Relaxed structures: Pm-3m KNiF3(110) on F-43m InP(110)

1 cell of KNiF3(110) on 2 of InP(110), with [1-10] along [001]; the film is strained by +4.7% and +4.7% in the plane and −2.5% along its normal. The learned potential PET-MAD placed the film on the substrate, for up to three pairs of terminations. DFT then relaxed up to 6 Å on each side of the interface, with the rest of the substrate held and the rest of the film rigid, and the same atoms of each slab alone.

The interface (42 F, 22 In, 14 K, 14 Ni and 22 P atoms), relaxed in r2SCAN+rVV10:
114
Lattice="0 5.886 0 -8.3241 0 0 0 0 56" pbc="T T F"
P -6.245 4.235 7.187
P -2.083 4.235 7.187
In -4.165 5.468 7.848
In -0.003 5.468 7.848
In -6.24 2.93 9.407
In -2.079 2.93 9.407
P -8.322 1.466 9.507
P -4.16 1.466 9.507
P -6.242 4.383 11.541
P -2.08 4.383 11.541
In -8.322 5.865 11.601
In -4.16 5.865 11.601
P -4.162 1.472 13.647
P 0 1.472 13.647
In -6.243 2.943 13.647
In -2.081 2.943 13.647
In -4.162 0 15.728
In 0 0 15.728
P -6.243 4.415 15.728
P -2.081 4.415 15.728
P -4.162 1.472 17.809
P 0 1.472 17.809
In -6.243 2.943 17.809
In -2.081 2.943 17.809
In -4.162 0 19.89
In 0 0 19.89
P -6.243 4.415 19.89
P -2.081 4.415 19.89
P -4.162 1.472 21.971
P 0 1.472 21.971
In -6.243 2.943 21.971
In -2.081 2.943 21.971
In -4.164 5.878 24.04
In -0.002 5.878 24.041
P -6.245 4.399 24.077
P -2.083 4.399 24.077
P -4.167 1.496 26.114
P -0.005 1.497 26.114
In -6.248 2.971 26.221
In -2.087 2.971 26.221
In -4.168 5.651 27.938
In -0.006 5.652 27.938
P -6.25 4.285 28.41
P -2.087 4.285 28.41
F -8.312 0.932 29.888
F -4.152 0.931 29.887
K -6.229 2.349 31.063
K -2.066 2.349 31.062
Ni -8.306 5.506 31.29
Ni -4.144 5.507 31.29
F -6.226 5.497 31.397
F -2.064 5.498 31.396
F -8.309 3.899 32.395
F -4.144 3.9 32.396
F -8.307 1.066 32.644
F -4.145 1.067 32.644
Ni -8.307 2.6 33.916
F -6.226 2.61 33.926
Ni -4.145 2.601 33.916
F -2.064 2.609 33.927
K -6.224 5.563 33.982
K -2.063 5.56 33.981
F -8.306 4.137 35.231
F -4.144 4.136 35.232
F -8.306 1.189 35.334
F -4.145 1.189 35.334
K -6.225 2.625 36.648
K -2.063 2.625 36.648
Ni -8.306 5.568 36.648
F -6.225 5.568 36.648
Ni -4.144 5.568 36.648
F -2.063 5.568 36.648
F -8.306 1.153 38.018
F -4.144 1.153 38.018
F -8.306 4.096 38.018
F -4.144 4.096 38.018
Ni -8.306 2.625 39.388
F -6.225 2.625 39.388
Ni -4.144 2.625 39.388
F -2.063 2.625 39.388
K -6.225 5.568 39.388
K -2.063 5.568 39.388
F -8.306 1.153 40.759
F -4.144 1.153 40.759
F -8.306 4.096 40.759
F -4.144 4.096 40.759
K -6.225 2.625 42.129
K -2.063 2.625 42.129
Ni -8.306 5.568 42.129
F -6.225 5.568 42.129
Ni -4.144 5.568 42.129
F -2.063 5.568 42.129
F -8.306 1.153 43.499
F -4.144 1.153 43.499
F -8.306 4.096 43.499
F -4.144 4.096 43.499
K -6.224 5.527 44.816
K -2.062 5.527 44.817
Ni -8.305 2.611 44.881
F -6.225 2.64 44.869
Ni -4.143 2.611 44.881
F -2.063 2.641 44.868
F -8.307 1.046 46.086
F -4.144 1.047 46.084
F -8.308 3.921 46.425
F -4.145 3.922 46.426
F -6.226 5.398 47.498
F -2.065 5.397 47.498
Ni -8.306 5.596 47.464
Ni -4.144 5.596 47.465
K -6.227 2.331 47.804
K -2.066 2.331 47.804
F -8.308 1.036 48.78
F -4.147 1.034 48.78

The strained slab of Pm-3m KNiF3(110) alone (42 F, 14 K and 14 Ni atoms), relaxed in r2SCAN+rVV10:
70
Lattice="0 5.886 0 -8.3241 0 0 0 0 32" pbc="T T F"
F -8.308 1.08 6.661
F -4.145 1.079 6.661
K -6.226 2.338 7.639
K -2.065 2.34 7.639
F -6.226 5.406 7.877
F -2.064 5.405 7.877
Ni -8.307 5.564 7.893
Ni -4.145 5.564 7.893
F -8.308 3.885 8.94
F -4.146 3.885 8.94
F -8.308 0.997 9.341
F -4.144 0.998 9.34
Ni -8.307 2.605 10.503
F -6.226 2.614 10.498
Ni -4.145 2.605 10.503
F -2.064 2.615 10.499
K -6.225 5.537 10.551
K -2.063 5.533 10.55
F -8.306 4.155 11.801
F -4.144 4.154 11.801
F -8.306 1.221 11.954
F -4.144 1.221 11.953
K -6.224 2.63 13.237
K -2.062 2.63 13.237
Ni -8.306 5.573 13.237
F -6.224 5.573 13.237
Ni -4.143 5.573 13.237
F -2.062 5.573 13.237
F -8.306 1.159 14.608
F -4.143 1.159 14.608
F -8.306 4.102 14.608
F -4.143 4.102 14.608
Ni -8.306 2.63 15.978
F -6.224 2.63 15.978
Ni -4.143 2.63 15.978
F -2.062 2.63 15.978
K -6.224 5.573 15.978
K -2.062 5.573 15.978
F -8.306 1.159 17.348
F -4.143 1.159 17.348
F -8.306 4.102 17.348
F -4.143 4.102 17.348
K -6.224 2.63 18.719
K -2.062 2.63 18.719
Ni -8.306 5.573 18.719
F -6.224 5.573 18.719
Ni -4.143 5.573 18.719
F -2.062 5.573 18.719
F -8.306 1.159 20.089
F -4.143 1.159 20.089
F -8.306 4.102 20.089
F -4.143 4.102 20.089
K -6.223 5.532 21.406
K -2.061 5.532 21.407
Ni -8.304 2.616 21.471
F -6.224 2.646 21.458
Ni -4.142 2.617 21.471
F -2.062 2.646 21.458
F -8.306 1.052 22.675
F -4.144 1.052 22.674
F -8.307 3.927 23.015
F -4.144 3.928 23.016
F -6.225 5.403 24.088
F -2.064 5.402 24.087
Ni -8.305 5.602 24.054
Ni -4.143 5.602 24.054
K -6.226 2.336 24.394
K -2.064 2.336 24.394
F -8.307 1.041 25.37
F -4.146 1.039 25.369
